Relaxed crystal structures

Zn2PN3 (Cmc21), relaxed in r2SCANh:
{"group": "Cmc2_1", "cell": {"a": 9.322, "b": 5.441, "c": 4.915}, "sites": [["Zn", "8b", 0.165, 0.1595, 0], ["P", "4a", 0, 0.3402, 0.4878], ["N", "4a", 0, 0.3817, 0.8339], ["N", "8b", 0.1442, 0.196, 0.4052]]}

Zn16ReP7N24 (Pm), relaxed in r2SCANh:
{"group": "Pm", "cell": {"a": 7.387, "b": 9.378, "c": 7.39, "beta": 95.52}, "sites": [["Zn", "2c", 0.076, 0.168, 0.917], ["Zn", "2c", 0.5953, 0.1651, 0.4317], ["Zn", "2c", 0.1694, 0.1705, 0.3445], ["Zn", "2c", 0.6782, 0.1623, 0.8377], ["Zn", "2c", 0.3396, 0.3339, 0.6764], ["Zn", "2c", 0.8372, 0.3347, 0.1765], ["Zn", "2c", 0.4322, 0.345, 0.0865], ["Zn", "2c", 0.9276, 0.3374, 0.5873], ["Re", "1a", 0.4016, 0, 0.0873], ["P", "1a", 0.9269, 0, 0.581], ["P", "1a", 0.8354, 0, 0.1755], ["P", "1a", 0.3362, 0, 0.661], ["P", "1b", 0.6722, 0.5, 0.8289], ["P", "1b", 0.1694, 0.5, 0.3303], ["P", "1b", 0.5806, 0.5, 0.4204], ["P", "1b", 0.0812, 0.5, 0.9197], ["N", "1a", 0.6327, 0, 0.2549], ["N", "1a", 0.1211, 0, 0.7303], ["N", "1a", 0.4918, 0, 0.8424], ["N", "1a", 0.9918, 0, 0.3661], ["N", "1b", 0.8653, 0.5, 0.9802], ["N", "1b", 0.364, 0.5, 0.4807], ["N", "1b", 0.2296, 0.5, 0.1143], ["N", "1b", 0.7321, 0.5, 0.6135], ["N", "2c", 0.2914, 0.1684, 0.1143], ["N", "2c", 0.8166, 0.1447, 0.6149], ["N", "2c", 0.8618, 0.1435, 0.0591], ["N", "2c", 0.3623, 0.1457, 0.5491], ["N", "2c", 0.5595, 0.356, 0.8602], ["N", "2c", 0.0536, 0.3586, 0.3623], ["N", "2c", 0.6127, 0.3564, 0.3079], ["N", "2c", 0.1133, 0.3574, 0.8051]]}

Zn16TcP7N24 (Pm), relaxed in r2SCANh:
{"group": "Pm", "cell": {"a": 7.386, "b": 9.364, "c": 7.393, "beta": 95.25}, "sites": [["Zn", "2c", 0.076, 0.167, 0.917], ["Zn", "2c", 0.5925, 0.1675, 0.4315], ["Zn", "2c", 0.1699, 0.1704, 0.339], ["Zn", "2c", 0.6769, 0.1642, 0.8354], ["Zn", "2c", 0.3352, 0.334, 0.6743], ["Zn", "2c", 0.8336, 0.335, 0.1742], ["Zn", "2c", 0.425, 0.3417, 0.0845], ["Zn", "2c", 0.9247, 0.3374, 0.5846], ["Tc", "1a", 0.4188, 0, 0.084], ["P", "1a", 0.9243, 0, 0.5792], ["P", "1a", 0.8355, 0, 0.1762], ["P", "1a", 0.332, 0, 0.6574], ["P", "1b", 0.6673, 0.5, 0.8264], ["P", "1b", 0.1652, 0.5, 0.3272], ["P", "1b", 0.5759, 0.5, 0.4172], ["P", "1b", 0.0764, 0.5, 0.9162], ["N", "1a", 0.6344, 0, 0.259], ["N", "1a", 0.1175, 0, 0.7275], ["N", "1a", 0.4886, 0, 0.8366], ["N", "1a", 0.9903, 0, 0.3646], ["N", "1b", 0.8603, 0.5, 0.9773], ["N", "1b", 0.3593, 0.5, 0.4778], ["N", "1b", 0.2257, 0.5, 0.1106], ["N", "1b", 0.7271, 0.5, 0.6103], ["N", "2c", 0.2861, 0.1619, 0.1083], ["N", "2c", 0.8128, 0.1446, 0.6128], ["N", "2c", 0.858, 0.1434, 0.0577], ["N", "2c", 0.3587, 0.1459, 0.5463], ["N", "2c", 0.5545, 0.3558, 0.858], ["N", "2c", 0.05, 0.3581, 0.3589], ["N", "2c", 0.608, 0.3564, 0.3042], ["N", "2c", 0.1083, 0.3572, 0.8018]]}

Zn15SnP8N24 (P1), relaxed in r2SCANh:
{"group": "P1", "cell": {"a": 7.387, "b": 9.374, "c": 7.413, "alpha": 89.07, "beta": 96.01, "gamma": 90.21}, "sites": [["Sn", "1a", 0.0789, 0.1568, 0.9179], ["Zn", "1a", 0.0786, 0.8401, 0.9175], ["Zn", "1a", 0.5795, 0.1597, 0.4203], ["Zn", "1a", 0.5856, 0.8277, 0.4123], ["Zn", "1a", 0.1706, 0.1646, 0.3397], ["Zn", "1a", 0.1743, 0.8341, 0.3326], ["Zn", "1a", 0.6632, 0.1621, 0.8237], ["Zn", "1a", 0.6684, 0.8349, 0.8237], ["Zn", "1a", 0.3312, 0.3342, 0.6709], ["Zn", "1a", 0.3302, 0.6654, 0.6694], ["Zn", "1a", 0.8275, 0.3424, 0.1784], ["Zn", "1a", 0.8314, 0.6695, 0.1681], ["Zn", "1a", 0.431, 0.339, 0.0848], ["Zn", "1a", 0.4197, 0.6675, 0.0777], ["Zn", "1a", 0.9174, 0.3334, 0.5788], ["Zn", "1a", 0.9238, 0.6651, 0.5804], ["P", "1a", 0.4153, 0.9988, 0.0775], ["P", "1a", 0.9159, -0.012, 0.5632], ["P", "1a", 0.8173, 1.0008, 0.1624], ["P", "1a", 0.325, -0.0105, 0.6553], ["P", "1a", 0.6638, 0.5011, 0.8238], ["P", "1a", 0.1649, 0.5007, 0.3245], ["P", "1a", 0.5744, 0.5, 0.4158], ["P", "1a", 0.0736, 0.508, 0.9167], ["N", "1a", 0.6074, -0.0082, 0.2262], ["N", "1a", 0.111, 0.9554, 0.6821], ["N", "1a", 0.4689, -0.002, 0.8586], ["N", "1a", 0.9718, -0.0024, 0.3479], ["N", "1a", 0.8581, 0.5031, 0.9764], ["N", "1a", 0.3584, 0.5002, 0.476], ["N", "1a", 0.2254, 0.5013, 0.1094], ["N", "1a", 0.7257, 0.5006, 0.6095], ["N", "1a", 0.3207, 0.148, 0.1294], ["N", "1a", 0.2968, 0.8573, 0.1055], ["N", "1a", 0.8085, 0.1357, 0.6045], ["N", "1a", 0.7945, 0.8496, 0.5978], ["N", "1a", 0.8314, 0.1542, 0.0612], ["N", "1a", 0.8514, 0.8624, 0.0429], ["N", "1a", 0.3546, 0.1415, 0.5552], ["N", "1a", 0.3742, 0.8514, 0.5436], ["N", "1a", 0.5512, 0.356, 0.8548], ["N", "1a", 0.5499, 0.6432, 0.8546], ["N", "1a", 0.0521, 0.356, 0.3568], ["N", "1a", 0.051, 0.6436, 0.3542], ["N", "1a", 0.6064, 0.3555, 0.3098], ["N", "1a", 0.6061, 0.6403, 0.2949], ["N", "1a", 0.1045, 0.3688, 0.799], ["N", "1a", 0.1064, 0.6506, 0.8032]]}

Zn16IrP7N24 (Pm), relaxed in r2SCANh:
{"group": "Pm", "cell": {"a": 7.387, "b": 9.372, "c": 7.391, "beta": 95.32}, "sites": [["Zn", "2c", 0.076, 0.1677, 0.917], ["Zn", "2c", 0.5934, 0.1673, 0.4342], ["Zn", "2c", 0.172, 0.1707, 0.3434], ["Zn", "2c", 0.6773, 0.1637, 0.8382], ["Zn", "2c", 0.3363, 0.3343, 0.677], ["Zn", "2c", 0.8348, 0.3346, 0.1763], ["Zn", "2c", 0.4265, 0.3425, 0.086], ["Zn", "2c", 0.9249, 0.3375, 0.5863], ["Ir", "1a", 0.4152, 0, 0.0912], ["P", "1a", 0.9249, 0, 0.5813], ["P", "1a", 0.8372, 0, 0.1768], ["P", "1a", 0.3324, 0, 0.663], ["P", "1b", 0.6686, 0.5, 0.8286], ["P", "1b", 0.1664, 0.5, 0.3294], ["P", "1b", 0.5769, 0.5, 0.4193], ["P", "1b", 0.0772, 0.5, 0.9179], ["N", "1a", 0.6359, 0, 0.2616], ["N", "1a", 0.1179, 0, 0.7305], ["N", "1a", 0.4919, 0, 0.8437], ["N", "1a", 0.9909, 0, 0.3668], ["N", "1b", 0.8615, 0.5, 0.9796], ["N", "1b", 0.3605, 0.5, 0.4799], ["N", "1b", 0.2267, 0.5, 0.1126], ["N", "1b", 0.7281, 0.5, 0.6124], ["N", "2c", 0.2833, 0.1655, 0.1104], ["N", "2c", 0.8139, 0.1446, 0.6153], ["N", "2c", 0.8595, 0.1435, 0.0594], ["N", "2c", 0.3607, 0.1454, 0.5514], ["N", "2c", 0.556, 0.356, 0.8602], ["N", "2c", 0.0512, 0.3582, 0.3613], ["N", "2c", 0.609, 0.3563, 0.3064], ["N", "2c", 0.1089, 0.3577, 0.803]]}

Zn16ReP7N24 (Cm), relaxed in r2SCANh:
{"group": "Cm", "cell": {"a": 11.345, "b": 9.371, "c": 10.945, "beta": 118.84}, "sites": [["Zn", "4b", 0.99, 0.1671, 0.074], ["Zn", "4b", 0.0019, 0.1663, 0.5809], ["Zn", "4b", 0.5047, 0.1655, 0.334], ["Zn", "4b", 0.5013, 0.1647, 0.8295], ["Zn", "4b", 0.2499, 0.1682, 0.0352], ["Zn", "4b", 0.2535, 0.1619, 0.5468], ["Zn", "4b", 0.7496, 0.1555, 0.2977], ["Zn", "4b", 0.7515, 0.1644, 0.7932], ["Re", "2a", 0.2376, 0, 0.274], ["P", "2a", 0.2441, 0, 0.7913], ["P", "2a", 0.7469, 0, 0.5451], ["P", "2a", 0.743, 0, 0.041], ["P", "2a", 0.5, 0, 0.58], ["P", "2a", 0.4926, 0, 0.0759], ["P", "2a", 0.9942, 0, 0.8263], ["P", "2a", 0.9913, 0, 0.331], ["N", "2a", 0.4363, 0, 0.4076], ["N", "2a", 0.4164, 0, 0.8995], ["N", "2a", 0.9191, 0, 0.6505], ["N", "2a", 0.9149, 0, 0.1508], ["N", "2a", 0.1602, 0, 0.4024], ["N", "2a", 0.167, 0, 0.8919], ["N", "2a", 0.6734, 0, 0.6483], ["N", "2a", 0.6635, 0, 0.1387], ["N", "4b", 0.1954, 0.168, 0.1836], ["N", "4b", 0.2038, 0.1443, 0.7006], ["N", "4b", 0.7063, 0.1445, 0.4533], ["N", "4b", 0.7032, 0.1419, 0.9464], ["N", "4b", 0.4559, 0.1432, 0.63], ["N", "4b", 0.4512, 0.143, 0.129], ["N", "4b", 0.9535, 0.1441, 0.8776], ["N", "4b", 0.9482, 0.1452, 0.3784]]}

Zn16ReP7N24 (Cm), relaxed in r2SCANh:
{"group": "Cm", "cell": {"a": 9.931, "b": 18.753, "c": 7.39, "beta": 132.24}, "sites": [["Zn", "4b", 0.076, 0.0841, 0.159], ["Zn", "4b", 0.5944, 0.0824, 0.1632], ["Zn", "4b", 0.1681, 0.0861, 0.8239], ["Zn", "4b", 0.6783, 0.0805, 0.8408], ["Zn", "4b", 0.3392, 0.1668, 0.6627], ["Zn", "4b", 0.8365, 0.1675, 0.6605], ["Zn", "4b", 0.431, 0.1731, 0.3449], ["Zn", "4b", 0.9276, 0.1681, 0.3405], ["Re", "2a", 0.4006, 0, 0.3135], ["P", "2a", 0.9268, 0, 0.3463], ["P", "2a", 0.8354, 0, 0.66], ["P", "2a", 0.3353, 0, 0.6748], ["P", "4b", 0.6703, 0.2486, 0.8408], ["P", "4b", 0.5803, 0.2495, 0.1606], ["N", "2a", 0.6323, 0, 0.3783], ["N", "2a", 0.1205, 0, 0.3904], ["N", "2a", 0.4907, 0, 0.6486], ["N", "2a", 0.9918, 0, 0.626], ["N", "4b", 0.8642, 0.2498, 0.8839], ["N", "4b", 0.2303, 0.2516, 0.1166], ["N", "4b", 0.2908, 0.0843, 0.1761], ["N", "4b", 0.8162, 0.0722, 0.202], ["N", "4b", 0.8621, 0.0718, 0.8029], ["N", "4b", 0.3611, 0.0729, 0.8127], ["N", "4b", 0.5591, 0.1764, 0.6987], ["N", "4b", 0.0529, 0.1809, 0.6912], ["N", "4b", 0.6119, 0.1778, 0.3048], ["N", "4b", 0.113, 0.1791, 0.3077]]}

Zn16SbP7N24 (Pm), relaxed in r2SCANh:
{"group": "Pm", "cell": {"a": 7.393, "b": 9.408, "c": 7.405, "beta": 95.39}, "sites": [["Zn", "2c", 0.072, 0.1698, 0.914], ["Zn", "2c", 0.5903, 0.1701, 0.4294], ["Zn", "2c", 0.1667, 0.1723, 0.3341], ["Zn", "2c", 0.677, 0.1671, 0.8278], ["Zn", "2c", 0.3311, 0.3343, 0.6695], ["Zn", "2c", 0.8306, 0.3353, 0.1698], ["Zn", "2c", 0.4221, 0.3441, 0.0799], ["Zn", "2c", 0.9219, 0.3381, 0.5792], ["Sb", "1a", 0.4154, 0, 0.077], ["P", "1a", 0.9232, 0, 0.5747], ["P", "1a", 0.8335, 0, 0.1718], ["P", "1a", 0.3296, 0, 0.6512], ["P", "1b", 0.6644, 0.5, 0.8212], ["P", "1b", 0.1614, 0.5, 0.322], ["P", "1b", 0.5731, 0.5, 0.4129], ["P", "1b", 0.0729, 0.5, 0.9112], ["N", "1a", 0.6324, 0, 0.2579], ["N", "1a", 0.1166, 0, 0.7236], ["N", "1a", 0.4913, 0, 0.8274], ["N", "1a", 0.9875, 0, 0.3597], ["N", "1b", 0.8569, 0.5, 0.9726], ["N", "1b", 0.3563, 0.5, 0.4727], ["N", "1b", 0.221, 0.5, 0.1058], ["N", "1b", 0.7242, 0.5, 0.6059], ["N", "2c", 0.2798, 0.1703, 0.1044], ["N", "2c", 0.8121, 0.1444, 0.6073], ["N", "2c", 0.8522, 0.143, 0.0536], ["N", "2c", 0.356, 0.1457, 0.5418], ["N", "2c", 0.5517, 0.3563, 0.8526], ["N", "2c", 0.0463, 0.3588, 0.3546], ["N", "2c", 0.6058, 0.357, 0.3004], ["N", "2c", 0.1041, 0.3581, 0.7963]]}

Zn16ReP7N24 (P1), relaxed in r2SCANh:
{"group": "P1", "cell": {"a": 7.399, "b": 9.396, "c": 7.39, "alpha": 90.23, "beta": 95.42, "gamma": 90}, "sites": [["Re", "1a", 0.0774, 0.1616, 0.9142], ["Zn", "1a", 0.0865, 0.8233, 0.9351], ["Zn", "1a", 0.6012, 0.1664, 0.4341], ["Zn", "1a", 0.5911, 0.8377, 0.4247], ["Zn", "1a", 0.1764, 0.1661, 0.3397], ["Zn", "1a", 0.181, 0.8273, 0.3355], ["Zn", "1a", 0.668, 0.165, 0.8377], ["Zn", "1a", 0.6765, 0.8399, 0.8369], ["Zn", "1a", 0.3427, 0.3336, 0.6682], ["Zn", "1a", 0.3393, 0.6684, 0.6795], ["Zn", "1a", 0.8365, 0.3389, 0.1784], ["Zn", "1a", 0.837, 0.6678, 0.1792], ["Zn", "1a", 0.428, 0.3436, 0.0879], ["Zn", "1a", 0.4307, 0.6686, 0.0875], ["Zn", "1a", 0.923, 0.3406, 0.5795], ["Zn", "1a", 0.9254, 0.6642, 0.5857], ["Zn", "1a", 0.4309, 0.9931, 0.0827], ["P", "1a", 0.9299, -0.0011, 0.58], ["P", "1a", 0.8345, -0.0039, 0.1858], ["P", "1a", 0.3515, 0.0001, 0.6612], ["P", "1a", 0.6691, 0.5005, 0.8286], ["P", "1a", 0.1668, 0.4994, 0.3299], ["P", "1a", 0.5791, 0.5005, 0.4192], ["P", "1a", 0.0782, 0.5008, 0.9241], ["N", "1a", 0.6417, 0.0085, 0.2657], ["N", "1a", 0.1274, 0.0062, 0.7309], ["N", "1a", 0.5015, 0.0038, 0.832], ["N", "1a", 0.9965, 0.0015, 0.3677], ["N", "1a", 0.8628, 0.4972, 0.9806], ["N", "1a", 0.3627, 0.4985, 0.4797], ["N", "1a", 0.2253, 0.4965, 0.1134], ["N", "1a", 0.7298, 0.4973, 0.6132], ["N", "1a", 0.2642, 0.171, 0.088], ["N", "1a", 0.287, 0.8322, 0.1127], ["N", "1a", 0.8293, 0.1462, 0.6294], ["N", "1a", 0.8194, 0.8565, 0.6143], ["N", "1a", 0.867, 0.1423, 0.0571], ["N", "1a", 0.8571, 0.8576, 0.0603], ["N", "1a", 0.365, 0.1457, 0.5428], ["N", "1a", 0.3607, 0.8528, 0.5504], ["N", "1a", 0.5546, 0.3574, 0.861], ["N", "1a", 0.5603, 0.6445, 0.8599], ["N", "1a", 0.0551, 0.3554, 0.3618], ["N", "1a", 0.0515, 0.6391, 0.3634], ["N", "1a", 0.6113, 0.3555, 0.306], ["N", "1a", 0.614, 0.6426, 0.309], ["N", "1a", 0.1069, 0.3519, 0.8061], ["N", "1a", 0.1094, 0.6349, 0.7997]]}

Zn16ReP7N24 (P1), no spin, relaxed in r2SCANh:
{"group": "P1", "cell": {"a": 7.399, "b": 9.36, "c": 7.418, "alpha": 89.93, "beta": 95.41, "gamma": 89.73}, "sites": [["Re", "1a", 0.0989, 0.1477, 0.926], ["Zn", "1a", 0.0797, 0.8171, 0.9361], ["Zn", "1a", 0.6, 0.1665, 0.4312], ["Zn", "1a", 0.5937, 0.8384, 0.4252], ["Zn", "1a", 0.171, 0.1689, 0.346], ["Zn", "1a", 0.1817, 0.8288, 0.3351], ["Zn", "1a", 0.676, 0.1646, 0.838], ["Zn", "1a", 0.6765, 0.8394, 0.835], ["Zn", "1a", 0.342, 0.3333, 0.6713], ["Zn", "1a", 0.3386, 0.6671, 0.6793], ["Zn", "1a", 0.8379, 0.3352, 0.178], ["Zn", "1a", 0.8356, 0.6654, 0.18], ["Zn", "1a", 0.4352, 0.353, 0.0893], ["Zn", "1a", 0.4289, 0.6723, 0.0873], ["Zn", "1a", 0.9259, 0.338, 0.5873], ["Zn", "1a", 0.9268, 0.6627, 0.5852], ["Zn", "1a", 0.4351, 0.9935, 0.0791], ["P", "1a", 0.928, 0, 0.5761], ["P", "1a", 0.8349, -0.0041, 0.1829], ["P", "1a", 0.3523, -0.0001, 0.6583], ["P", "1a", 0.6695, 0.5002, 0.8292], ["P", "1a", 0.1668, 0.4997, 0.3312], ["P", "1a", 0.5792, 0.5009, 0.4205], ["P", "1a", 0.0776, 0.4958, 0.9246], ["N", "1a", 0.6415, 0.0083, 0.2626], ["N", "1a", 0.1254, 0.0099, 0.7232], ["N", "1a", 0.501, 0.0053, 0.8295], ["N", "1a", 0.9958, 0.0008, 0.3651], ["N", "1a", 0.8624, 0.4959, 0.9812], ["N", "1a", 0.3627, 0.4985, 0.4803], ["N", "1a", 0.2249, 0.4966, 0.1147], ["N", "1a", 0.7301, 0.4976, 0.6144], ["N", "1a", 0.2699, 0.1797, 0.0982], ["N", "1a", 0.282, 0.8378, 0.1089], ["N", "1a", 0.8229, 0.1455, 0.6216], ["N", "1a", 0.821, 0.8559, 0.614], ["N", "1a", 0.872, 0.1424, 0.0574], ["N", "1a", 0.8542, 0.8553, 0.0598], ["N", "1a", 0.3648, 0.1461, 0.5406], ["N", "1a", 0.3624, 0.8523, 0.549], ["N", "1a", 0.5557, 0.3564, 0.8612], ["N", "1a", 0.5592, 0.6445, 0.8607], ["N", "1a", 0.0525, 0.3575, 0.3658], ["N", "1a", 0.0523, 0.641, 0.3626], ["N", "1a", 0.613, 0.357, 0.3072], ["N", "1a", 0.6119, 0.6439, 0.309], ["N", "1a", 0.1129, 0.3453, 0.8142], ["N", "1a", 0.1095, 0.6311, 0.7997]]}
